Relaxed structures: amorphous SiO2/HfO2 with an oxide layer of 75% Zr and 25% Cs

Each slab has the added oxide between SiO2 below and HfO2 above. Learned potentials melted, quenched and relaxed it. DFT then relaxed only its middle, for up to 12 steps.

A slab (Cs2Hf24O109Si24Zr6), relaxed in r2SCAN:
165
Lattice="10.5 0 0 0 10.5 0 0 0 29" pbc="T T F"
O 7.592 0.254 5.088
O 5.003 0.852 5.079
O 8.409 8.034 5.093
O 10.147 10.115 5.314
O 2.281 0.068 5.365
O 4.732 4.597 5.528
O 7.334 5.437 5.465
O 6.743 2.852 5.634
Si 8.635 9.6 5.616
Si 6.46 1.243 5.748
O 3.147 2.494 5.832
O 2.041 4.934 5.802
Si 3.574 0.929 5.877
O 9.927 5.965 5.898
Si 8.407 6.592 5.924
Si 6.264 4.363 6.083
Si 3.355 4.049 6.217
Si 0.918 10.482 6.263
Si 0.693 5.272 6.67
O 0.814 1.424 6.985
O 8.428 9.501 7.225
O 6.341 0.931 7.341
O 0.218 3.897 7.334
O 3.861 0.274 7.352
O 7.872 6.981 7.416
O 5.873 8.886 7.532
O 0.94 9.397 7.467
O 6.105 4.55 7.715
O 3.555 4.084 7.842
O 1.153 6.205 7.897
Si 7.405 8.448 7.92
Si 5.293 10.36 7.993
Si 0.314 2.493 8.075
O 9.287 2.164 8.469
Si 4.897 4.13 8.756
Si 0.633 9.328 9.049
O 9.867 10.262 9.431
O 1.149 2.619 9.498
O 5.479 2.79 9.478
Si 0.715 6.365 9.506
O 7.475 8.484 9.497
O 0.175 7.884 9.566
O 5.188 10.444 9.573
Si 9.122 1.147 9.708
O 1.977 9.815 9.812
O 7.558 1.152 9.963
O 4.467 4.997 10.042
O 4.89 7.47 9.978
O 9.858 5.497 10.102
O 2.195 6.329 10.273
Si 6.665 2.405 10.512
Si 6.419 7.768 10.502
Si 3.824 6.366 10.659
O 7.603 3.752 10.806
O 7.222 6.389 10.833
Si 8.418 5.255 11.04
O 9.806 1.703 11.071
Si 0.814 2.302 11.087
Si 5.351 10.402 11.18
Si 2.299 10.159 11.362
O 6.258 9.058 11.536
O 1.849 1.191 11.628
O 5.883 1.423 11.659
O 3.862 10.136 11.724
O 0.839 3.466 12.207
O 4.089 6.523 12.229
O 1.516 9.084 12.256
O 8.805 5.412 12.58
Cs 8.672 10.022 13.247
Cs 4.077 3.436 13.515
Si 0.315 3.301 13.794
O 10.478 7.612 13.767
Si 1.335 8.48 13.781
O 9.327 2.656 13.861
O 5.266 9.419 13.857
Zr 4.594 7.596 14.001
O 2.601 7.668 14.29
Zr 9.373 6.061 14.394
O 6.252 6.504 14.362
O 0.345 4.757 14.508
O 1.381 2.347 14.562
O 1.135 9.83 14.677
O 6.719 1.189 15.141
Zr 8.213 2.4 15.55
O 8.135 4.515 15.59
Zr 5.303 10.282 15.63
Zr 1.433 0.816 15.864
O 8.645 7.255 15.938
O 3.598 0.732 16.045
O 9.679 1.149 16.068
O 5.104 4.468 16.088
Hf 6.606 5.745 16.122
O 4.717 8.18 16.083
O 5.793 10.132 17.609
O 0.796 10.379 17.557
O 8.128 2.628 17.757
O 0.02 5.974 17.801
O 2.905 6.144 17.836
O 5.457 6.201 17.828
O 5.41 2.546 17.887
O 2.866 2.625 17.869
O 0.158 2.74 17.919
O 7.938 5.911 17.948
Hf 9.21 7.626 17.909
Zr 4.247 4.308 17.978
Hf 4.116 7.802 18.036
O 8.5 9.594 17.972
O 3.204 9.612 18.127
Hf 9.558 0.907 18.181
Hf 4.175 0.972 18.287
Hf 9.461 4.339 18.349
O 0.391 8.056 19.081
Hf 1.527 6.166 19.331
Hf 6.879 9.715 19.343
Hf 6.751 2.602 19.41
Hf 1.539 2.695 19.443
O 5.613 8.049 19.445
Hf 1.595 9.68 19.38
Hf 6.663 6.186 19.505
O 5.614 4.387 19.556
O 0.358 0.889 19.754
O 5.62 0.855 19.776
O 8.149 0.941 19.802
O 0.355 4.437 19.781
O 2.878 4.408 19.801
O 8.138 7.769 19.77
O 2.89 0.971 19.879
O 8.139 4.303 19.899
O 2.83 7.808 19.86
O 1.744 2.638 21.52
O 6.992 2.642 21.531
O 1.741 6.142 21.524
O 6.988 6.144 21.537
O 1.739 9.633 21.52
O 6.987 9.637 21.533
O 4.272 2.637 21.721
O 9.519 2.639 21.726
O 4.271 6.138 21.718
O 9.517 6.139 21.725
O 4.268 9.635 21.727
O 9.515 9.635 21.729
Hf 3.159 0.886 22.003
Hf 8.407 0.887 22.015
Hf 3.157 4.387 22.003
Hf 8.405 4.388 22.018
Hf 3.154 7.886 22.006
Hf 8.401 7.887 22.02
Hf 0.497 2.635 23.109
Hf 5.742 2.636 23.115
Hf 0.492 6.136 23.111
Hf 5.736 6.136 23.118
Hf 0.495 9.633 23.11
Hf 5.74 9.635 23.118
O 1.79 0.884 23.474
O 4.595 0.888 23.537
O 7.037 0.889 23.486
O 9.85 0.887 23.538
O 1.79 4.383 23.477
O 4.593 4.389 23.535
O 7.037 4.384 23.492
O 9.849 4.389 23.54
O 1.79 7.889 23.484
O 4.593 7.883 23.537
O 7.037 7.891 23.498
O 9.848 7.884 23.542

A slab (Cs2Hf24O109Si24Zr6), relaxed in r2SCAN:
165
Lattice="10.5 0 0 0 10.5 0 0 0 30" pbc="T T F"
O 1.678 7.81 5.413
O 2.26 10.498 5.646
O 1.025 2.388 5.856
O 1.518 5.007 5.911
O 9.948 6.637 5.878
O 4.038 8.484 6.065
O 7.526 5.428 6.184
Si 1.042 6.544 6.195
Si 2.509 8.99 6.171
Si 2.102 1.363 6.521
O 3.497 2.172 6.511
O 5.216 6.1 6.546
O 5.747 3.474 6.586
Si 0.705 3.779 6.63
O 9.637 4.157 6.604
O 5.687 0.768 6.671
Si 9.001 5.64 6.733
Si 6.244 4.941 7.032
Si 4.978 2.168 7.125
Si 4.938 7.596 7.074
O 6.199 8.6 7.346
O 2.074 9.091 7.724
O 1.365 6.654 7.794
Si 6.011 10.142 7.812
O 1.629 1.094 8.069
O 0.963 3.523 8.233
O 8.922 6.267 8.225
O 4.189 7.248 8.442
O 7.383 0.137 8.48
O 9.574 1.588 8.529
O 6.573 4.87 8.639
Si 1.471 7.997 8.719
O 4.911 2.234 8.768
O 4.709 10.22 8.838
Si 0.591 2.062 8.873
O 10.448 8.305 9.146
Si 8.236 1.189 9.348
Si 6.054 3.394 9.429
O 7.415 2.547 9.598
Si 9.284 7.18 9.579
Si 3.883 7.398 10.029
O 2.288 7.708 10.069
O 8.151 8.162 10.318
O 2.807 0.129 10.412
O 0.954 2.017 10.441
Si 4.336 10.222 10.368
O 8.621 0.304 10.65
O 5.54 3.904 10.845
O 9.658 6.12 10.793
O 4.559 8.653 10.827
O 4.106 6.065 10.871
O 5.226 0.807 11.142
Si 1.811 0.969 11.352
Si 8.204 9.405 11.393
Si 4.771 4.944 11.836
O 0.844 10.283 11.856
O 9.247 3.757 12.043
O 7.228 1.958 12.341
Si 9.566 5.373 12.254
O 6.858 9.758 12.273
Si 6.155 0.736 12.466
O 2.565 1.598 12.593
O 9.26 9.163 12.6
O 3.722 4.086 12.682
Si 8.621 2.539 12.938
O 5.747 5.655 12.896
O 9.674 1.356 13.12
Si 10.286 10.354 13.065
O 0.272 5.749 13.282
O 8.374 5.809 13.304
Cs 2.417 7.826 13.287
O 5.234 0.937 13.757
Zr 3.78 2.499 13.883
O 8.161 3.119 14.405
Zr 6.814 4.762 14.356
O 0.48 10.008 14.439
O 5.316 3.615 15.117
Zr 9.665 6.013 15.078
O 2.415 2.916 15.169
O 9.371 7.908 15.642
Cs 6.183 8.84 15.633
O 10.109 4.112 15.82
O 7.698 5.665 15.807
O 8.94 0.584 15.889
Hf 10.232 9.518 16.238
O 1.139 6.087 16.265
O 1.58 8.686 16.347
Zr 8.966 2.419 16.434
Zr 1.493 3.831 16.61
O 3.711 7.017 16.727
Si 2.139 7.289 16.841
O 4.141 1.467 16.888
O 7.054 2.237 17.125
Zr 5.127 3.201 17.147
O 0.396 2.089 17.261
O 3.485 4.374 17.394
O 5.89 4.858 18.241
O 9.739 9.955 18.314
O 1.251 4.502 18.528
O 9.088 4.809 18.545
O 1.938 7.167 18.494
O 5.673 10.038 18.477
Hf 4.204 6.033 18.568
O 5.829 7.317 18.557
O 9.066 7.353 18.554
Hf 3.841 0.682 18.674
O 2.081 10.079 18.653
Hf 6.961 1.087 18.875
Hf 7.425 6.09 19.007
Hf 0.172 6.188 18.993
Hf 0.51 1.034 19.075
O 8.805 1.985 19.058
O 2.483 2.049 19.223
O 5.355 2.102 19.196
O 3.889 7.655 20.058
Hf 5.662 8.718 20.104
Hf 9.168 8.861 20.067
Hf 9.178 3.637 20.2
Hf 2.065 3.727 20.187
Hf 2.172 8.725 20.163
O 3.602 5 20.309
O 0.363 7.691 20.375
O 7.436 7.697 20.414
O 0.358 2.487 20.461
O 7.445 10.299 20.452
O 7.561 4.905 20.606
O 3.919 10.15 20.562
O 0.338 10.209 20.642
O 0.278 5.025 20.667
O 2.125 3.784 22.268
O 5.627 3.784 22.27
O 9.127 3.786 22.271
O 2.127 9.034 22.257
O 5.624 9.037 22.258
O 9.127 9.04 22.256
O 2.126 1.061 22.452
O 5.626 1.061 22.455
O 9.126 1.065 22.453
O 2.127 6.308 22.463
O 5.627 6.309 22.461
O 9.127 6.311 22.451
Hf 0.375 10.446 22.739
Hf 3.875 10.445 22.738
Hf 7.376 10.447 22.738
Hf 0.375 5.194 22.752
Hf 3.876 5.194 22.753
Hf 7.377 5.194 22.753
Hf 2.126 2.527 23.848
Hf 5.626 2.526 23.85
Hf 2.127 7.783 23.844
Hf 5.627 7.783 23.844
Hf 9.127 7.781 23.838
Hf 9.127 2.527 23.851
O 0.377 3.82 24.224
O 3.875 3.82 24.223
O 7.375 3.82 24.226
O 0.375 9.072 24.21
O 3.874 9.074 24.211
O 7.373 9.073 24.207
O 0.376 1.377 24.27
O 3.874 1.378 24.268
O 7.376 1.378 24.272
O 0.372 6.633 24.274
O 3.877 6.633 24.276
O 7.38 6.634 24.273

A slab (Cs2Hf24O109Si24Zr6), relaxed in r2SCAN:
165
Lattice="10.5 0 0 0 10.5 0 0 0 30" pbc="T T F"
O 0.426 2.668 5.4
O 3.056 2.138 5.522
O 5.72 2.302 5.465
O 8.345 2.953 5.552
O 6.562 4.777 6.031
Si 6.883 3.196 6.16
Si 4.426 1.811 6.313
Si 9.728 3.36 6.261
Si 1.737 2.535 6.356
O 10.031 4.957 6.386
O 4.343 6.039 6.355
O 3.531 8.483 6.433
O 1.696 6.511 6.534
O 4.562 0.267 6.689
Si 3.181 6.99 6.935
O 1.871 3.975 7.124
Si 5.746 5.693 7.08
Si 0.891 5.282 7.226
O 1.403 1.349 7.432
O 6.633 6.939 7.567
Si 4.098 9.515 7.556
O 4.299 2.592 7.736
O 6.863 2.815 7.755
O 9.836 2.84 7.815
O 9.449 0.381 8.29
Si 0.095 1.511 8.387
O 5.412 4.876 8.441
O 5.341 8.984 8.445
Si 5.512 3.273 8.555
O 3.284 7.019 8.57
O 7.892 8.933 8.617
O 2.936 9.624 8.708
O 0.522 5.616 8.764
Si 6.588 8.017 8.772
Si 8.375 10.293 9.33
O 7.145 0.831 9.571
Si 2.717 8.22 9.628
O 0.663 1.887 9.8
O 1.078 7.866 9.876
O 5.571 2.808 10.1
Si 0.261 6.482 10.123
O 9.134 6.554 10.168
O 6.693 7.482 10.31
Si 6.39 1.553 10.782
O 8.992 10.14 10.791
O 2.906 0.953 11.04
O 3.456 8.1 10.991
Si 1.441 1.605 11.134
Si 8.002 7.047 11.208
Cs 3.747 5.06 11.283
O 5.376 0.499 11.466
O 0.64 5.836 11.635
O 7.319 2.149 11.968
O 1.543 2.948 11.999
O 0.466 0.756 12.091
Si 4.011 0.957 12.224
O 7.262 5.931 12.164
O 8.747 8.007 12.268
Zr 9.476 9.833 12.673
O 4.273 2.402 12.982
Cs 5.155 8.182 13.062
Si 0.416 5.642 13.274
Si 7.505 2.468 13.549
O 3.73 0.074 13.561
Si 7.766 5.504 13.646
Zr 0.578 2.275 13.655
O 9.342 5.752 13.706
O 7.903 10.13 13.786
O 9.052 2.216 13.916
O 7.198 4.021 13.858
O 0.79 4.241 13.975
O 1.279 6.771 14.096
O 0.211 0.065 14.304
O 6.453 1.67 14.562
Hf 4.307 1.614 14.845
O 7.065 6.331 14.858
O 2.091 1.9 15.088
Hf 7.269 10.47 15.593
Zr 1.789 6.926 16.009
O 6.737 8.616 16.01
Zr 0.866 0.243 16.096
O 5.064 10.498 16.133
Si 6.953 7.071 16.284
O 3.451 8.147 16.34
O 0.706 8.696 16.29
O 4.143 2.833 16.409
O 2.245 5.067 16.518
O 9.12 10.263 16.492
O 0.234 2.085 16.886
Zr 2.303 3.166 16.856
Si 3.928 9.579 16.929
O 2.687 0.099 17.036
O 5.81 6.397 17.215
O 8.3 6.957 17.198
O 7.274 1.244 17.343
O 0.131 6.55 17.264
Hf 9.784 8.494 17.64
Hf 9.24 1.413 18.103
O 0.112 10.364 18.305
Hf 9.338 5.5 18.398
O 4.581 9.4 18.482
O 9.303 3.448 18.625
Si 5.884 5.826 18.732
O 7.904 9.368 18.754
Zr 6.235 0.439 18.88
O 2.348 2.915 18.929
O 4.587 4.906 18.925
O 7.294 4.974 18.909
O 0.742 8.289 19.295
O 0.668 5.299 19.404
O 4.972 1.753 19.537
O 7.78 1.518 19.796
O 9.122 6.927 19.833
O 5.949 7.114 19.806
O 0.04 1.567 20.058
Hf 4.145 3.448 20.146
Hf 0.792 3.401 20.216
Hf 0.695 10.175 20.2
Hf 7.769 3.407 20.338
Hf 4.225 8.482 20.319
O 2.919 7.015 20.416
Hf 7.753 8.298 20.37
Hf 1.018 6.84 20.568
O 6.02 9.557 20.802
O 2.61 9.742 20.841
O 9.464 9.497 20.947
O 5.984 4.064 20.956
O 2.463 4.258 21.011
O 9.469 4.267 20.98
O 0.764 3.037 22.528
O 4.266 3.037 22.525
O 7.774 3.035 22.528
O 0.764 8.289 22.517
O 4.265 8.29 22.518
O 7.769 8.284 22.52
O 0.764 0.316 22.712
O 4.268 0.316 22.714
O 7.767 0.312 22.709
O 0.762 5.563 22.72
O 4.263 5.562 22.721
O 7.766 5.561 22.72
Hf 2.512 4.448 23.011
Hf 6.014 4.45 23.012
Hf 9.514 4.444 23.015
Hf 2.514 9.701 22.998
Hf 6.016 9.698 23.001
Hf 9.515 9.695 22.998
Hf 0.764 1.78 24.107
Hf 4.267 1.784 24.107
Hf 7.768 1.777 24.107
Hf 0.763 7.037 24.104
Hf 4.262 7.037 24.104
Hf 7.765 7.035 24.106
O 2.515 0.634 24.526
O 6.019 0.634 24.53
O 9.513 0.629 24.528
O 2.516 3.075 24.482
O 6.014 3.076 24.481
O 9.515 3.072 24.49
O 2.512 5.888 24.534
O 6.014 5.89 24.534
O 9.512 5.886 24.537
O 2.511 8.329 24.47
O 6.011 8.33 24.476
O 9.515 8.327 24.476

A slab (Cs2Hf24O109Si24Zr6), relaxed in r2SCAN:
165
Lattice="10.5 0 0 0 10.5 0 0 0 30" pbc="T T F"
O 8.34 2.939 5.405
O 9.342 5.638 5.644
O 2.795 9.296 5.835
O 4.373 0.968 5.993
O 0.444 3.66 6.003
O 0.24 7.899 5.969
Si 9.357 4.074 6.091
O 2.63 5.498 6.109
O 7.881 7.636 6.365
O 5.598 9.187 6.415
O 5.832 3.13 6.533
Si 9.432 7.019 6.512
Si 4.148 9.952 6.54
O 2.979 3.093 6.61
Si 1.805 4.212 6.735
O 5.072 6.774 6.703
Si 1.552 8.604 6.708
Si 4.413 2.364 6.841
Si 7.42 2.819 6.813
Si 6.339 7.835 6.979
Si 3.541 6.37 7.158
O 8.438 3.956 7.489
O 2.469 7.542 7.573
O 0.802 9.751 7.572
O 7.462 1.465 7.746
O 9.897 6.681 8.052
O 3.784 10.035 8.133
O 1.189 4.68 8.192
O 4.423 2.023 8.43
O 3.766 5.393 8.432
O 6.7 7.83 8.557
Si 0.62 0.262 8.811
O 9.77 1.144 8.797
O 1.883 1.278 8.811
Si 3.447 0.871 8.995
Si 0.252 5.694 9.053
Si 8.202 1.289 9.201
O 5.941 5.608 9.817
O 7.923 2.732 9.87
O 9.686 4.816 9.895
Si 4.332 5.319 9.935
Si 6.652 7.063 9.981
O 0.467 9.772 10.077
O 1.073 6.474 10.243
O 7.761 0.184 10.304
O 3.669 0.821 10.6
O 8.125 6.818 10.614
O 3.986 3.966 10.765
O 3.706 6.543 10.76
Si 8.93 5.497 11.137
O 5.835 7.966 11.067
O 3.307 8.941 11.31
Si 7.573 2.98 11.413
O 6.028 2.628 11.636
Si 4.322 7.739 11.634
Si 0.364 9.722 11.678
Si 8.021 0.362 11.941
O 7.962 4.463 11.867
Si 0.914 6.696 11.869
Si 3.133 10.448 11.863
Si 4.814 3.585 12.133
O 1.536 0.23 12.19
O 8.465 1.911 12.245
O 0.652 8.242 12.189
O 10.022 5.928 12.253
O 9.395 10.049 12.268
O 6.757 0.002 12.816
O 5.436 4.912 12.806
O 2.031 6.207 12.931
O 3.888 0.161 13.233
O 4.327 7.471 13.223
O 4.183 2.884 13.473
Cs 7.7 7.75 13.55
Si 3.062 6.838 14.088
Zr 5.458 0.704 14.341
Cs 1.326 2.465 14.454
Zr 5.212 4.362 14.76
O 2.356 8.06 14.878
O 6.456 2.381 14.997
O 3.601 5.564 14.952
O 6.773 5.58 14.997
O 6.473 9.864 15.356
O 4.133 0.378 16.05
Zr 2.897 9.383 16.344
O 1.218 0.244 16.572
O 8.71 0.713 16.582
O 8.079 7.656 16.6
Hf 7.569 2.415 16.716
O 8.659 4.142 16.784
Zr 7.352 5.734 16.83
O 4.231 7.938 16.841
O 5.77 4.083 16.896
Hf 7.504 9.485 16.934
Zr 10.455 0.588 17.974
O 6.356 1.639 18.086
O 0.758 2.6 18.277
O 5.977 6.111 18.403
O 0.754 9.04 18.379
O 6.036 9.375 18.362
O 0.568 5.902 18.549
O 8.719 2.4 18.62
O 3.652 2.457 18.567
O 3.423 5.866 18.611
O 3.341 9.542 18.55
Hf 4.643 4.272 18.662
O 8.568 5.917 18.681
Hf 4.587 7.67 18.729
O 8.742 9.419 18.654
Zr 4.651 0.644 18.818
Hf 9.891 4.116 18.872
Hf 9.955 7.595 18.999
O 0.887 0.646 19.894
O 6.149 4.011 19.92
Hf 2.031 2.418 19.98
Hf 7.367 2.218 20.115
Hf 1.984 5.857 20.094
Hf 1.944 9.386 20.089
Hf 7.186 5.943 20.154
Hf 7.291 9.43 20.161
O 0.839 4.099 20.326
O 6.09 7.703 20.314
O 5.996 0.61 20.359
O 3.338 0.671 20.528
O 3.37 4.155 20.512
O 0.796 7.622 20.47
O 3.321 7.685 20.455
O 8.526 0.62 20.637
O 8.616 4.125 20.55
O 8.597 7.638 20.569
O 2.188 2.392 22.218
O 7.44 2.392 22.209
O 2.19 5.891 22.22
O 7.441 5.891 22.209
O 2.188 9.393 22.219
O 7.439 9.393 22.209
O 4.714 2.387 22.414
O 9.967 2.389 22.409
O 4.715 5.886 22.412
O 9.968 5.889 22.407
O 4.714 9.387 22.414
O 9.966 9.387 22.41
Hf 3.601 0.638 22.706
Hf 8.854 0.638 22.694
Hf 3.601 4.137 22.705
Hf 8.853 4.138 22.693
Hf 3.603 7.637 22.704
Hf 8.854 7.637 22.693
Hf 0.936 2.387 23.802
Hf 6.19 2.386 23.796
Hf 0.936 5.887 23.801
Hf 6.19 5.886 23.795
Hf 0.936 9.386 23.802
Hf 6.19 9.386 23.796
O 2.231 0.641 24.178
O 5.044 0.637 24.227
O 7.484 0.64 24.166
O 10.29 0.637 24.222
O 2.231 4.138 24.177
O 5.043 4.137 24.227
O 7.483 4.139 24.164
O 10.289 4.139 24.223
O 2.231 7.64 24.175
O 5.043 7.636 24.227
O 7.482 7.639 24.163
O 10.289 7.636 24.224

A slab (Cs2Hf24O109Si24Zr6), relaxed in r2SCAN:
165
Lattice="10.5 0 0 0 10.5 0 0 0 29" pbc="T T F"
O 6.88 1.986 5.048
O 9.453 3.037 5.037
O 0.9 5.006 5.141
O 8.8 5.603 5.262
O 7.811 8.13 5.283
O 8.746 0.333 5.421
O 3.539 5.602 5.439
O 6.226 5.941 5.541
Si 8.409 1.913 5.623
O 4.389 0.881 5.7
O 4.967 3.49 5.746
Si 9.922 4.499 5.657
O 1.839 7.519 5.652
Si 2.026 5.938 5.905
Si 7.684 6.596 5.884
Si 5.539 1.998 5.97
O 10.185 8.838 5.97
Si 8.664 9.329 6.031
O 2.057 10.131 5.952
Si 4.941 5.082 6.057
Si 1.22 8.806 6.394
Si 3.386 0.126 6.741
O 8.416 2.32 7.195
O 10.035 4.465 7.286
O 3.985 9.291 7.427
O 5.978 1.661 7.516
O 1.813 5.718 7.505
O 7.998 6.759 7.499
O 8.048 9.364 7.551
O 4.933 5.23 7.661
O 3.024 1.074 7.985
O 1.264 8.725 8.016
O 1.68 3.224 8.083
Si 0.859 4.606 8.2
O 5.887 7.891 8.21
Si 7.259 2.281 8.31
Si 7.469 8.053 8.351
Si 4.512 8.521 8.728
Si 2.842 2.4 8.822
O 4.252 3.091 8.949
O 6.772 3.716 8.898
Si 5.262 4.325 8.93
O 9.902 10.03 9.21
O 7.917 1.404 9.506
O 3.628 7.379 9.476
Si 0.717 9.11 9.484
O 0.391 5.077 9.658
O 7.873 8.13 9.903
O 4.705 9.593 9.952
Si 9.153 0.61 10.171
O 4.907 5.232 10.165
O 0.498 7.72 10.296
O 2.414 2.124 10.356
O 1.594 10.091 10.478
Si 3.86 6.334 10.735
O 10.334 1.568 10.757
Si 0.752 6.179 10.793
Si 1.369 1.109 11.094
O 2.32 5.917 11.127
Si 7.822 8.817 11.383
O 8.577 10.255 11.412
Si 4.913 9.77 11.564
O 4.918 0.848 11.848
O 6.335 9.056 11.897
O 10.283 5.912 12.063
O 4.635 6.684 12.075
O 8.643 7.905 12.397
O 4.766 3.938 12.492
O 1.831 1.309 12.607
O 3.855 9.032 12.597
Zr 3.8 2.246 12.679
O 7.719 5.485 12.976
Si 9.018 6.437 12.988
Zr 5.701 5.471 13.351
Cs 0.877 9.142 13.716
Si 4.38 8.577 14.12
O 5.39 7.302 14.388
O 4.001 2.385 14.532
O 9.589 6.761 14.464
O 5 9.969 14.641
O 3.21 8.089 15.175
O 5.285 4.91 15.28
Cs 9.422 2.621 15.427
Hf 4.391 6.605 16.268
Zr 4.276 3.151 16.36
O 7.997 5.019 16.399
Zr 9.472 6.276 16.418
O 3.138 4.915 16.465
Zr 4.629 10.413 16.54
O 3.074 1.343 16.622
O 5.864 1.494 16.561
O 0.399 5.024 16.608
O 5.476 8.427 16.926
O 5.428 6.168 18.004
O 2.899 6.883 17.986
O 8.083 6.947 18.038
O 0.141 7.213 18.006
O 8.225 3.089 18.149
O 5.62 3.39 18.119
Hf 1.786 4.821 18.093
O 3.093 9.886 18.102
O 8.113 10.274 18.064
O 0.574 2.955 18.155
O 3.046 3.183 18.197
Zr 7.121 4.92 18.246
O 0.555 10.217 18.194
Hf 1.905 1.37 18.398
Hf 6.931 8.638 18.422
Hf 6.956 1.532 18.498
O 5.631 10.364 18.469
Hf 1.715 8.45 18.606
Hf 9.699 3.19 19.65
O 8.515 5.029 19.742
Hf 4.327 6.599 19.715
Hf 9.542 6.824 19.73
Hf 9.607 10.277 19.688
Hf 4.401 3.297 19.788
O 3.182 4.995 19.843
O 3.286 1.361 19.877
O 0.512 5.049 19.918
Hf 4.238 10.051 19.855
O 8.521 1.454 19.953
O 8.459 8.559 19.958
O 3.145 8.344 20.109
O 5.734 8.361 20.072
O 0.556 1.437 20.181
O 5.843 1.705 20.19
O 5.755 4.971 20.215
O 0.5 8.461 20.219
O 4.64 3.23 21.842
O 9.889 3.225 21.834
O 4.64 6.73 21.841
O 9.888 6.729 21.834
O 4.641 10.233 21.841
O 9.89 10.23 21.838
O 1.92 3.232 22.029
O 7.169 3.232 22.035
O 1.919 6.73 22.034
O 7.169 6.733 22.041
O 1.921 10.229 22.032
O 7.17 10.235 22.036
Hf 0.805 1.479 22.315
Hf 6.055 1.483 22.325
Hf 0.807 4.979 22.316
Hf 6.057 4.982 22.326
Hf 0.807 8.48 22.317
Hf 6.058 8.484 22.324
Hf 3.391 3.23 23.424
Hf 8.645 3.23 23.422
Hf 3.393 6.729 23.425
Hf 8.647 6.73 23.425
Hf 3.393 10.23 23.424
Hf 8.644 10.232 23.424
O 2.248 1.482 23.84
O 4.691 1.48 23.801
O 7.5 1.483 23.849
O 9.943 1.481 23.794
O 2.248 4.98 23.846
O 4.691 4.981 23.8
O 9.943 4.978 23.791
O 2.249 8.481 23.847
O 4.691 8.479 23.797
O 9.943 8.475 23.793
O 7.502 4.981 23.852
O 7.501 8.486 23.851
